Relaxed point defects in TiB2 (P6/mmm)

Each is one defect in a periodic cell, named by the atoms that it adds and removes. Nearby atoms may have rearranged, and its site needn't be the most stable one. Unless it was free, the lattice is the bulk crystal's, which may come from another functional.

Cu in place of one Ti atom (B54CuTi26), relaxed in r2SCAN:
81
Lattice="9.075 0 -3.2218 -4.5375 7.8592 -3.2218 4.5375 7.8592 3.2218" pbc="T T T"
B 4.541 6.115 -4.814
B 3.029 6.989 -4.814
B 6.052 6.988 -4.814
B 3.029 8.733 -4.814
B 6.052 8.734 -4.814
B 4.541 9.606 -4.814
Ti 4.549 2.617 -3.221
Ti 7.573 2.609 -3.223
Ti -0.005 5.246 -3.221
Ti 3.028 5.241 -3.218
Ti 6.052 5.243 -3.22
Cu -4.533 7.862 -3.22
Ti -1.524 7.861 -3.223
Ti 1.518 7.861 -3.22
Ti 4.541 7.861 -3.191
Ti 7.566 7.861 -3.218
Ti -0.005 10.476 -3.221
Ti 3.028 10.481 -3.218
Ti 6.052 10.478 -3.22
Ti 4.549 13.105 -3.221
Ti 7.573 13.113 -3.223
B 4.541 0.875 -1.61
B 3.024 1.744 -1.615
B 6.057 1.744 -1.605
B 0.001 3.489 -1.615
B 3.025 3.489 -1.611
B 6.056 3.489 -1.609
B 9.08 3.489 -1.605
B -1.509 4.368 -1.61
B 1.513 4.362 -1.611
B 4.541 4.361 -1.61
B 7.569 4.362 -1.609
B 10.591 4.368 -1.61
B -1.515 6.115 -1.605
B 1.51 6.111 -1.61
B 4.541 6.111 -1.61
B 7.571 6.111 -1.61
B 10.597 6.115 -1.615
B -0.003 6.988 -1.609
B 3.025 6.986 -1.61
B 6.056 6.986 -1.61
B 9.084 6.988 -1.611
B -0.003 8.734 -1.609
B 3.025 8.736 -1.61
B 6.056 8.736 -1.61
B 9.084 8.734 -1.611
B -1.515 9.606 -1.605
B 1.51 9.611 -1.61
B 4.541 9.611 -1.61
B 7.571 9.611 -1.61
B 10.597 9.606 -1.615
B -1.509 11.354 -1.61
B 1.513 11.359 -1.611
B 4.541 11.36 -1.61
B 7.569 11.359 -1.609
B 10.591 11.354 -1.61
B 0.001 12.233 -1.615
B 3.025 12.232 -1.611
B 6.056 12.232 -1.609
B 9.08 12.233 -1.605
B 3.024 13.978 -1.615
B 6.057 13.978 -1.605
B 4.541 14.847 -1.61
Ti 1.508 2.609 0.003
Ti 0.003 5.232 0.001
Ti 3.029 5.244 0
Ti 6.053 5.241 -0.002
Ti 1.515 7.861 -0.002
Ti 4.541 7.861 -0.029
Ti 7.563 7.861 0
Ti 10.605 7.861 0.004
Ti 0.003 10.49 0.001
Ti 3.029 10.478 0
Ti 6.053 10.481 -0.002
Ti 1.509 13.112 0.004
B 4.54 6.116 1.595
B 3.029 6.988 1.595
B 6.052 6.989 1.594
B 3.029 8.734 1.595
B 6.052 8.733 1.594
B 4.54 9.606 1.594

Cu in place of one B atom (B53CuTi27), relaxed in r2SCAN:
81
Lattice="9.075 0 -3.2218 -4.5375 7.8592 -3.2218 4.5375 7.8592 3.2218" pbc="T T T"
B 4.541 6.112 -4.832
B 3.01 6.963 -4.831
B 6.071 6.963 -4.833
B 2.903 8.662 -4.832
B 6.179 8.662 -4.832
Cu 4.541 9.607 -4.832
Ti 7.522 2.648 -3.252
Ti 4.535 2.623 -3.221
Ti 0.003 5.237 -3.221
Ti 3.026 5.236 -3.22
Ti 6.051 5.24 -3.221
Ti 4.542 7.81 -3.19
Ti -1.498 7.851 -3.223
Ti 1.504 7.851 -3.219
Ti 7.58 7.856 -3.219
Ti 2.984 10.505 -3.19
Ti 6.097 10.507 -3.19
Ti 7.567 13.099 -3.221
B 4.522 0.876 -1.613
B 3.023 1.746 -1.612
B 6.022 1.745 -1.611
B 0.005 3.493 -1.605
B 3.03 3.496 -1.612
B 6.051 3.496 -1.61
B 9.078 3.64 -1.61
B -1.505 4.364 -1.612
B 1.516 4.371 -1.611
B 4.54 4.368 -1.61
B 7.553 4.396 -1.609
B 10.603 4.396 -1.611
B -1.5 6.098 -1.613
B 1.518 6.113 -1.61
B 4.541 6.113 -1.608
B 7.556 6.131 -1.607
B 10.601 6.131 -1.613
B 0.007 6.985 -1.61
B 3.026 6.986 -1.609
B 6.052 6.994 -1.607
B 9.078 6.992 -1.61
B 0.022 8.735 -1.607
B 3.03 8.733 -1.615
B 6.053 8.736 -1.615
B 9.078 8.737 -1.61
B -1.479 9.604 -1.609
B 1.521 9.605 -1.607
B 4.541 9.607 -1.631
B 7.568 9.606 -1.609
B 10.588 9.606 -1.611
B -1.507 11.355 -1.61
B 1.514 11.355 -1.608
B 4.539 11.353 -1.615
B 7.567 11.355 -1.608
B 10.589 11.355 -1.612
B 0.004 12.227 -1.61
B 3.028 12.23 -1.609
B 6.048 12.224 -1.607
B 9.078 12.227 -1.61
B 3.025 13.972 -1.61
B 6.044 13.957 -1.607
B 4.537 14.845 -1.61
Ti 1.56 2.646 -0.03
Ti 4.541 2.623 0.001
Ti 3.032 5.246 0
Ti 6.049 5.246 0.002
Ti 0.006 5.256 -0.001
Ti 9.075 5.256 0.003
Ti 1.519 7.863 0.001
Ti 4.541 7.866 0.001
Ti 7.562 7.863 0.001
Ti 10.576 7.856 -0.001
Ti 0.009 10.482 0.002
Ti 3.032 10.478 0.001
Ti 6.049 10.478 0.001
Ti 1.517 13.095 0
Ti 0.002 15.669 -0.03
B 4.541 6.113 1.61
B 3.029 6.994 1.61
B 6.056 6.986 1.611
B 3.028 8.736 1.617
B 6.051 8.733 1.617
B 4.541 9.607 1.633
